Relaxed structures from a DFT study of F on O's site next to a vacancy of O in BeO (P63mc)

They can include metastable forms, forms that only their symmetry keeps from distorting, and reference structures, such as a clean host or a free molecule. Many lattices were held, and may come from another functional. Learned potentials proposed many of the starting structures, and made any amorphous part.

A supercell with the defect (112 Be, 1 F and 110 O atoms, charge +1), relaxed in r2SCAN:
223
Lattice="-1.3454 -11.6513 4.3706 -9.4176 -6.9908 -4.3706 9.4176 2.3303 -8.7411" pbc="T T T"
O 0.001 -7.766 -11.456
O -1.343 -5.438 -11.456
O 1.345 -5.438 -11.458
O 2.691 -3.107 -11.461
Be 0.002 -6.212 -10.939
Be 1.346 -3.881 -10.935
O -1.346 -13.204 -9.276
O 0 -10.874 -9.275
O -1.344 -8.544 -9.277
O 1.348 -8.547 -9.28
O -2.69 -6.213 -9.277
O 0.005 -6.211 -9.252
O 2.689 -6.211 -9.273
O 1.346 -3.886 -9.273
O 4.036 -3.884 -9.275
O 5.381 -1.554 -9.275
Be 0.004 -7.792 -8.771
Be -1.365 -5.421 -8.771
Be 1.367 -5.425 -8.77
Be -1.346 -14.757 -8.743
Be 0 -12.429 -8.741
Be -1.345 -10.101 -8.742
Be 1.347 -10.103 -8.742
Be -2.692 -7.769 -8.745
Be 2.692 -7.769 -8.745
Be 4.037 -5.435 -8.741
Be 2.694 -3.107 -8.742
Be 5.38 -3.106 -8.738
Be 4.036 -0.781 -8.74
Be 6.724 -0.776 -8.739
Be 8.072 1.554 -8.742
O -1.345 -14.757 -7.091
O -2.69 -12.426 -7.091
O 0 -12.425 -7.089
O 2.691 -12.427 -7.089
O -4.035 -10.096 -7.09
O -1.34 -10.086 -7.088
O 1.345 -10.091 -7.088
O 4.035 -10.095 -7.089
O -5.379 -7.768 -7.091
O -2.683 -7.763 -7.089
O 2.685 -7.761 -7.09
O 5.379 -7.767 -7.09
O 0.015 -7.743 -7.098
O -4.023 -5.439 -7.089
O -1.317 -5.436 -7.098
O 4.013 -5.44 -7.089
O 6.72 -5.438 -7.089
O 0.003 -3.115 -7.09
O 2.677 -3.126 -7.089
O 5.375 -3.111 -7.089
O 8.071 -3.108 -7.09
O 4.032 -0.782 -7.09
O 6.725 -0.778 -7.09
Be 0.098 -6.157 -6.922
Be -2.691 -15.531 -6.563
Be -4.033 -13.204 -6.556
Be -1.345 -13.203 -6.557
Be 1.345 -13.204 -6.556
Be -5.379 -10.873 -6.555
Be -2.69 -10.873 -6.557
Be 0.001 -10.874 -6.557
Be 2.692 -10.874 -6.557
Be -4.036 -8.544 -6.556
Be -1.344 -8.534 -6.563
Be 1.352 -8.543 -6.562
Be 4.04 -8.543 -6.555
Be -5.379 -6.214 -6.557
Be -2.681 -6.218 -6.563
Be 2.669 -6.214 -6.574
Be 5.377 -6.217 -6.556
Be -1.34 -3.878 -6.562
Be 1.335 -3.903 -6.575
Be 4.031 -3.887 -6.556
Be 6.724 -3.885 -6.554
Be 2.686 -1.557 -6.556
Be 5.379 -1.557 -6.555
Be 8.069 -1.556 -6.56
Be 6.724 0.774 -6.561
O -5.382 -15.535 -4.905
O -2.692 -15.531 -4.909
O -6.727 -13.204 -4.905
O -4.037 -13.204 -4.906
O -1.345 -13.207 -4.904
O 1.344 -13.207 -4.903
O -5.381 -10.873 -4.907
O -2.691 -10.874 -4.906
O 0 -10.874 -4.903
O 2.69 -10.875 -4.905
O 5.381 -10.874 -4.904
O -6.725 -8.545 -4.906
O -4.03 -8.541 -4.905
O -1.337 -8.535 -4.904
O 1.338 -8.539 -4.903
O 4.03 -8.541 -4.905
O 6.725 -8.544 -4.904
O -5.38 -6.215 -4.906
O -2.679 -6.211 -4.904
O 2.674 -6.212 -4.915
O 5.378 -6.214 -4.907
O -1.344 -3.892 -4.903
O 1.338 -3.899 -4.915
O 4.034 -3.885 -4.904
O 6.726 -3.883 -4.904
O 2.689 -1.556 -4.907
O 5.383 -1.553 -4.904
F -0.002 -6.214 -4.836
Be -5.384 -17.088 -4.371
Be -6.726 -14.759 -4.366
Be -4.04 -14.754 -4.372
Be -1.347 -14.757 -4.375
Be -5.381 -12.426 -4.369
Be -2.692 -12.43 -4.371
Be 0 -12.432 -4.37
Be -6.724 -10.097 -4.37
Be -4.037 -10.098 -4.37
Be -1.352 -10.116 -4.368
Be 1.352 -10.117 -4.367
Be 4.037 -10.099 -4.37
Be -8.071 -7.767 -4.373
Be -5.382 -7.768 -4.371
Be -2.697 -7.771 -4.361
Be 2.696 -7.774 -4.364
Be 5.382 -7.768 -4.37
Be -4.054 -5.434 -4.369
Be 4.053 -5.434 -4.372
Be 6.729 -5.437 -4.371
Be -0.003 -3.099 -4.364
Be 2.702 -3.094 -4.372
Be 5.385 -3.106 -4.37
Be 1.345 -0.775 -4.368
Be 4.038 -0.776 -4.37
Be 0 -7.902 -4.317
Be -1.462 -5.37 -4.317
Be 1.453 -5.375 -4.329
O -8.069 -17.089 -2.719
O -6.724 -14.76 -2.719
O -4.03 -14.762 -2.719
O -8.072 -12.43 -2.721
O -5.381 -12.429 -2.72
O -2.689 -12.431 -2.72
O -0.001 -12.43 -2.719
O -6.726 -10.098 -2.72
O -4.036 -10.098 -2.72
O -1.345 -10.097 -2.721
O 1.346 -10.098 -2.72
O 4.035 -10.099 -2.72
O -5.382 -7.768 -2.72
O -2.69 -7.767 -2.717
O 0 -7.77 -2.722
O 2.69 -7.767 -2.72
O 5.381 -7.767 -2.721
O -4.035 -5.438 -2.721
O -1.347 -5.436 -2.721
O 1.346 -5.437 -2.727
O 4.034 -5.438 -2.724
O -2.69 -3.106 -2.72
O 0 -3.108 -2.72
O 2.688 -3.108 -2.724
O 1.346 -0.777 -2.72
Be -8.072 -15.536 -2.184
Be -5.38 -15.535 -2.185
Be -9.418 -13.206 -2.184
Be -6.726 -13.206 -2.184
Be -4.036 -13.204 -2.186
Be -1.344 -13.202 -2.184
Be -8.068 -10.878 -2.191
Be -5.381 -10.876 -2.185
Be -2.693 -10.877 -2.183
Be 0 -10.877 -2.182
Be 2.692 -10.879 -2.183
Be -1.357 -8.552 -2.17
Be 1.356 -8.552 -2.171
Be -6.725 -8.545 -2.194
Be -4.041 -8.548 -2.182
Be 4.04 -8.547 -2.184
Be -5.384 -6.214 -2.185
Be -2.703 -6.22 -2.17
Be 0 -6.214 -2.173
Be 2.701 -6.219 -2.174
Be -4.039 -3.882 -2.182
Be -1.346 -3.87 -2.171
Be 1.346 -3.872 -2.174
Be 2.692 -1.55 -2.185
Be 0 -1.548 -2.183
O -9.417 -17.865 -0.534
O -8.072 -15.535 -0.534
O -5.38 -15.536 -0.533
O -6.726 -13.205 -0.533
O -4.036 -13.204 -0.534
O -1.346 -13.21 -0.534
O -5.383 -10.872 -0.533
O -2.691 -10.875 -0.534
O -0.001 -10.876 -0.534
O 2.691 -10.875 -0.534
O -4.039 -8.543 -0.532
O -1.347 -8.544 -0.532
O 1.345 -8.544 -0.533
O -2.691 -6.214 -0.532
O 0 -6.214 -0.539
O -1.345 -3.883 -0.532
O 1.345 -3.884 -0.534
O 0 -1.554 -0.533
Be -8.075 -17.088 -0.001
Be -6.73 -14.757 0.001
Be -4.049 -14.742 0.004
Be -5.383 -12.425 0.001
Be -2.691 -12.425 0.002
Be -4.036 -10.098 0.001
Be -1.346 -10.1 0.005
Be 1.345 -10.1 0.004
Be -2.693 -7.769 0.006
Be -0.001 -7.77 0.006
Be -1.347 -5.437 0.005
Be 1.347 -5.438 0.004
Be 0 -3.105 0.003
O -2.691 -12.428 1.652
O -1.346 -10.098 1.652
O -0.001 -7.768 1.651
Be -4.036 -13.2 2.188
Be -2.69 -10.874 2.186
Be 0.001 -10.873 2.186
Be -1.347 -8.545 2.187
